Relaxed crystal structures

Cu6WSiSe8 (F-43m), relaxed in r2SCAN+rVV10:
{"group": "F-43m", "cell": {"a": 11.021}, "sites": [["W", "4a", 0, 0, 0], ["Si", "4d", 0.75, 0.75, 0.75], ["Cu", "24f", 0.2489, 0, 0], ["Se", "16e", 0.1257, 0.1257, 0.1257], ["Se", "16e", 0.6279, 0.6279, 0.6279]]}

KCu2PSe4 (P3121), relaxed in r2SCAN+rVV10:
{"group": "P3_121", "cell": {"a": 6.322, "c": 15.877}, "sites": [["K", "3a", 0.4656, 0, "1/3"], ["P", "3b", 0.2855, 0, "5/6"], ["Cu", "6c", 0.9222, 0.3461, 0.9112], ["Se", "6c", 0.2274, 0.322, 0.824], ["Se", "6c", 0.5151, 0.0219, 0.944]]}

Cu3PSe4 (P-43m), relaxed in r2SCAN+rVV10:
{"group": "P-43m", "cell": {"a": 5.449}, "sites": [["P", "1a", 0, 0, 0], ["Cu", "3c", 0, 0.5, 0.5], ["Se", "4e", 0.2459, 0.2459, 0.2459]]}

KCu2PSe4 (P213), relaxed in r2SCAN+rVV10:
{"group": "P2_13", "cell": {"a": 9.139}, "sites": [["P", "4a", 0.0321, 0.0321, 0.0321], ["Se", "4a", 0.1674, 0.1674, 0.1674], ["Cu", "4a", 0.3232, 0.3232, 0.3232], ["K", "4a", 0.5493, 0.5493, 0.5493], ["Cu", "4a", 0.7559, 0.7559, 0.7559], ["Se", "12b", 0.1055, 0.7945, 0.0416]]}

Li3Cu3P2Se8 (I-43m), relaxed in r2SCAN+rVV10:
{"group": "I-43m", "cell": {"a": 11.049}, "sites": [["P", "8c", 0.2523, 0.2523, 0.2523], ["Li", "12d", 0.25, 0.5, 0], ["Cu", "12e", 0.2455, 0, 0], ["Se", "8c", 0.1287, 0.1287, 0.1287], ["Se", "24g", 0.3696, 0.3696, 0.137]]}

Cu4Al4PSe6Br (F-43m), relaxed in PBEsol:
{"group": "F-43m", "cell": {"a": 11.07}, "sites": [["P", "4a", 0, 0, 0], ["Br", "4b", 0.5, 0.5, 0.5], ["Al", "16e", 0.1258, 0.1258, 0.1258], ["Cu", "16e", 0.6266, 0.6266, 0.6266], ["Se", "24g", 0.997, 0.25, 0.25]]}

Cu2Ge2Se3 (I213), relaxed in r2SCAN+rVV10:
{"group": "I2_13", "cell": {"a": 8.67}, "sites": [["Cu", "8a", 0.1862, 0.1862, 0.1862], ["Ge", "8a", 0.0219, 0.0219, 0.0219], ["Se", "12b", 0.3808, 0, 0.25]]}

TlCu2PSe3 (P213), relaxed in r2SCAN+rVV10:
{"group": "P2_13", "cell": {"a": 8.909}, "sites": [["P", "4a", 0.0455, 0.0455, 0.0455], ["Cu", "4a", 0.1936, 0.1936, 0.1936], ["Tl", "4a", 0.5024, 0.5024, 0.5024], ["Cu", "4a", 0.6932, 0.6932, 0.6932], ["Se", "12b", 0.3613, 0.0068, 0.3102]]}

Cu2ZnSiSe4 (I-4), relaxed in PBEsol:
{"group": "I-4", "cell": {"a": 5.516, "c": 10.902}, "sites": [["Cu", "2a", 0, 0, 0], ["Si", "2b", 0, 0, 0.5], ["Cu", "2c", 0, 0.5, 0.25], ["Zn", "2d", 0, 0.5, 0.75], ["Se", "8g", 0.2515, 0.2614, 0.1214]]}

LiCu2PSe4 (I-4), relaxed in PBEsol:
{"group": "I-4", "cell": {"a": 5.455, "c": 11.022}, "sites": [["Cu", "2a", 0, 0, 0], ["P", "2b", 0, 0, 0.5], ["Cu", "2c", 0, 0.5, 0.25], ["Li", "2d", 0, 0.5, 0.75], ["Se", "8g", 0.2544, 0.2678, 0.1199]]}

Cu2MgSiSe4 (I-42m), relaxed in PBEsol:
{"group": "I-42m", "cell": {"a": 5.667, "c": 10.744}, "sites": [["Mg", "2a", 0, 0, 0], ["Si", "2b", 0, 0, 0.5], ["Cu", "4d", 0, 0.5, 0.25], ["Se", "8i", 0.2716, 0.2716, 0.1305]]}

CuMg2AlSe4 (I-42m), relaxed in PBEsol:
{"group": "I-42m", "cell": {"a": 5.73, "c": 11.509}, "sites": [["Cu", "2a", 0, 0, 0], ["Al", "2b", 0, 0, 0.5], ["Mg", "4d", 0, 0.5, 0.25], ["Se", "8i", 0.2514, 0.2514, 0.1146]]}

LiCuMgSiSe4 (I-4), relaxed in r2SCAN+rVV10:
{"group": "I-4", "cell": {"a": 5.677, "c": 11.058}, "sites": [["Mg", "2a", 0, 0, 0], ["Si", "2b", 0, 0, 0.5], ["Cu", "2c", 0, 0.5, 0.25], ["Li", "2d", 0, 0.5, 0.75], ["Se", "8g", 0.2676, 0.2782, 0.1252]]}
